Relaxed structures: RaB2PbO6

One point defect at a time was put into RaB2PbO6: O interstitial; H interstitial. The perfect cell has 40 atoms. Its lattice was held, and the atoms relaxed.

RaB2PbO6 (R-3), relaxed in HSE06:
{"group": "R-3", "cell": {"a": 5.132, "c": 18.581}, "sites": [["B", "6c", 0, 0, 0.2313], ["O", "18f", 0.0425, 0.431, 0.902], ["Pb", "3b", 0, 0, 0.5], ["Ra", "3a", 0, 0, 0]]}

RaB2PbO6 (R-3), relaxed in r2SCAN+rVV10:
{"group": "R-3", "cell": {"a": 5.142, "c": 18.4}, "sites": [["B", "6c", 0, 0, 0.2315], ["O", "18f", 0.0435, 0.4298, 0.9026], ["Pb", "3b", 0, 0, 0.5], ["Ra", "3a", 0, 0, 0]]}

A neutral O interstitial in RaB2PbO6 (R-3), 40-atom cell, spin-polarized, relaxed in HSE06:
{"group": "R3", "cell": {"a": 10.264, "c": 18.581}, "sites": [["B", "3a", 0, 0, 0.2662], ["B", "3a", 0, 0, 0.7412], ["B", "9b", 0.1563, 0.3341, 0.6045], ["B", "9b", 0.1568, 0.3358, 0.0661], ["O", "3a", 0, 0, 0.8194], ["O", "9b", 0.0122, 0.2153, 0.5941], ["O", "9b", 0.0216, 0.632, 0.2645], ["O", "9b", 0.0442, 0.3719, 0.071], ["O", "9b", 0.0497, 0.1508, 0.2604], ["O", "9b", 0.0674, 0.8782, 0.0774], ["O", "9b", 0.1381, 0.1364, 0.7271], ["O", "9b", 0.1461, 0.6962, 0.0643], ["O", "9b", 0.1755, 0.4758, 0.6101], ["Pb", "3a", 0, 0, 0.0046], ["Pb", "9b", 0.1594, 0.8242, 0.332], ["Ra", "3a", 0, 0, 0.4983], ["Ra", "9b", 0.1736, 0.3492, 0.8365]]}

A neutral O interstitial in RaB2PbO6 (R-3), 40-atom cell, spin-polarized, relaxed in PBEsol:
{"group": "R3", "cell": {"a": 10.284, "c": 18.53}, "sites": [["B", "3a", 0, 0, 0.2665], ["B", "3a", 0, 0, 0.7434], ["B", "9b", 0.1555, 0.334, 0.6042], ["B", "9b", 0.156, 0.3358, 0.0666], ["O", "3a", 0, 0, 0.8214], ["O", "9b", 0.0047, 0.8648, 0.7258], ["O", "9b", 0.013, 0.2128, 0.5925], ["O", "9b", 0.0157, 0.6293, 0.264], ["O", "9b", 0.0406, 0.3683, 0.0722], ["O", "9b", 0.0431, 0.1499, 0.2603], ["O", "9b", 0.0651, 0.8749, 0.0784], ["O", "9b", 0.1514, 0.698, 0.0643], ["O", "9b", 0.1687, 0.4737, 0.6105], ["Pb", "3a", 0, 0, 0.0046], ["Pb", "9b", 0.1592, 0.8234, 0.3319], ["Ra", "3a", 0, 0, 0.4978], ["Ra", "9b", 0.1725, 0.3461, 0.8359]]}

A neutral O interstitial in RaB2PbO6 (R-3), 40-atom cell, spin-polarized, relaxed in r2SCAN:
{"group": "R3", "cell": {"a": 10.3, "c": 18.603}, "sites": [["B", "3a", 0, 0, 0.2424], ["B", "3a", 0, 0, 0.7658], ["B", "9b", 0.1551, 0.334, 0.1045], ["B", "9b", 0.1556, 0.3357, 0.5665], ["O", "3a", 0, 0, 0.3202], ["O", "9b", 0.0018, 0.8638, 0.2261], ["O", "9b", 0.0122, 0.2146, 0.0934], ["O", "9b", 0.0192, 0.6297, 0.7645], ["O", "9b", 0.0431, 0.3716, 0.5718], ["O", "9b", 0.0496, 0.1508, 0.7597], ["O", "9b", 0.0683, 0.8785, 0.5782], ["O", "9b", 0.1483, 0.6979, 0.5638], ["O", "9b", 0.1717, 0.4743, 0.1109], ["Pb", "3a", 0, 0, 0.5048], ["Pb", "9b", 0.1589, 0.8235, 0.8319], ["Ra", "3a", 0, 0, 0.9977], ["Ra", "9b", 0.1734, 0.348, 0.3363]]}

A neutral O interstitial in RaB2PbO6 (R-3), 40-atom cell, spin-polarized, relaxed in r2SCAN+rVV10:
{"group": "R3", "cell": {"a": 10.285, "c": 18.4}, "sites": [["B", "3a", 0, 0, 0.2652], ["B", "3a", 0, 0, 0.7427], ["B", "9b", 0.1538, 0.334, 0.6042], ["B", "9b", 0.1543, 0.3357, 0.0669], ["O", "3a", 0, 0, 0.8214], ["O", "9b", 0.0039, 0.8648, 0.726], ["O", "9b", 0.0106, 0.2146, 0.5924], ["O", "9b", 0.019, 0.6283, 0.2639], ["O", "9b", 0.0425, 0.373, 0.0726], ["O", "9b", 0.0533, 0.1516, 0.2589], ["O", "9b", 0.0703, 0.8808, 0.0792], ["O", "9b", 0.1487, 0.6988, 0.0637], ["O", "9b", 0.17, 0.4743, 0.6112], ["Pb", "3a", 0, 0, 0.0047], ["Pb", "9b", 0.1582, 0.8222, 0.3319], ["Ra", "3a", 0, 0, 0.4976], ["Ra", "9b", 0.1746, 0.3495, 0.8365]]}

A neutral H interstitial in RaB2PbO6 (R-3), 40-atom cell, spin-polarized, relaxed in HSE06:
{"group": "R3", "cell": {"a": 10.264, "c": 18.581}, "sites": [["B", "3a", 0, 0, 0.2679], ["B", "3a", 0, 0, 0.7288], ["B", "9b", 0.1624, 0.3347, 0.0654], ["B", "9b", 0.1626, 0.3339, 0.603], ["H", "3a", 0, 0, 0.8475], ["O", "9b", 0.0181, 0.2151, 0.5961], ["O", "9b", 0.0234, 0.6392, 0.2643], ["O", "9b", 0.0352, 0.1477, 0.2632], ["O", "9b", 0.0474, 0.3665, 0.0695], ["O", "9b", 0.0577, 0.8695, 0.0732], ["O", "9b", 0.141, 0.6911, 0.067], ["O", "9b", 0.1417, 0.1247, 0.7315], ["O", "9b", 0.1855, 0.4779, 0.6036], ["Pb", "3a", 0, 0, 0.0029], ["Pb", "9b", 0.1636, 0.8287, 0.3325], ["Ra", "3a", 0, 0, 0.4984], ["Ra", "9b", 0.1693, 0.3399, 0.8336]]}

A neutral H interstitial in RaB2PbO6 (R-3), 40-atom cell, spin-polarized, relaxed in PBEsol:
{"group": "R3", "cell": {"a": 10.284, "c": 18.53}, "sites": [["B", "3a", 0, 0, 0.2684], ["B", "3a", 0, 0, 0.7313], ["B", "9b", 0.0004, 0.4991, 0.2693], ["B", "9b", 0.1659, 0.334, 0.0651], ["H", "3a", 0, 0, 0.8458], ["O", "9b", 0.0216, 0.6423, 0.264], ["O", "9b", 0.0216, 0.2117, 0.5968], ["O", "9b", 0.0229, 0.1441, 0.264], ["O", "9b", 0.0449, 0.3573, 0.0693], ["O", "9b", 0.0469, 0.857, 0.071], ["O", "9b", 0.1434, 0.1238, 0.7338], ["O", "9b", 0.1453, 0.69, 0.0684], ["O", "9b", 0.1859, 0.4765, 0.6008], ["Pb", "3a", 0, 0, 0.0023], ["Pb", "9b", 0.0002, 0.5009, 0.9995], ["Ra", "3a", 0, 0, 0.4996], ["Ra", "9b", 0.0003, 0.4996, 0.5001]]}

A neutral H interstitial in RaB2PbO6 (R-3), 40-atom cell, spin-polarized, relaxed in r2SCAN:
{"group": "R3", "cell": {"a": 10.3, "c": 18.603}, "sites": [["B", "3a", 0, 0, 0.2283], ["B", "3a", 0, 0, 0.7676], ["B", "9b", 0.1606, 0.3349, 0.5657], ["B", "9b", 0.1609, 0.3341, 0.103], ["H", "3a", 0, 0, 0.3479], ["O", "9b", 0.0175, 0.2142, 0.0951], ["O", "9b", 0.0206, 0.6361, 0.764], ["O", "9b", 0.0363, 0.1477, 0.7625], ["O", "9b", 0.0461, 0.3673, 0.5702], ["O", "9b", 0.0608, 0.8721, 0.5748], ["O", "9b", 0.1395, 0.1275, 0.2306], ["O", "9b", 0.1434, 0.6932, 0.5664], ["O", "9b", 0.1808, 0.4767, 0.1048], ["Pb", "3a", 0, 0, 0.5033], ["Pb", "9b", 0.1623, 0.8269, 0.8322], ["Ra", "3a", 0, 0, 0.9977], ["Ra", "9b", 0.1703, 0.3419, 0.3335]]}

A neutral H interstitial in RaB2PbO6 (R-3), 40-atom cell, spin-polarized, relaxed in r2SCAN+rVV10:
{"group": "R3", "cell": {"a": 10.285, "c": 18.4}, "sites": [["B", "3a", 0, 0, 0.2668], ["B", "3a", 0, 0, 0.7282], ["B", "9b", 0.1587, 0.3352, 0.0663], ["B", "9b", 0.159, 0.3342, 0.6026], ["H", "3a", 0, 0, 0.848], ["O", "9b", 0.0158, 0.2137, 0.5943], ["O", "9b", 0.0191, 0.6336, 0.2639], ["O", "9b", 0.0415, 0.1493, 0.2612], ["O", "9b", 0.0455, 0.3696, 0.0711], ["O", "9b", 0.0641, 0.8757, 0.0759], ["O", "9b", 0.1383, 0.1293, 0.7306], ["O", "9b", 0.1434, 0.6943, 0.0664], ["O", "9b", 0.178, 0.4766, 0.6052], ["Pb", "3a", 0, 0, 0.0032], ["Pb", "9b", 0.1611, 0.8248, 0.3323], ["Ra", "3a", 0, 0, 0.4972], ["Ra", "9b", 0.1721, 0.8274, 0.8337]]}
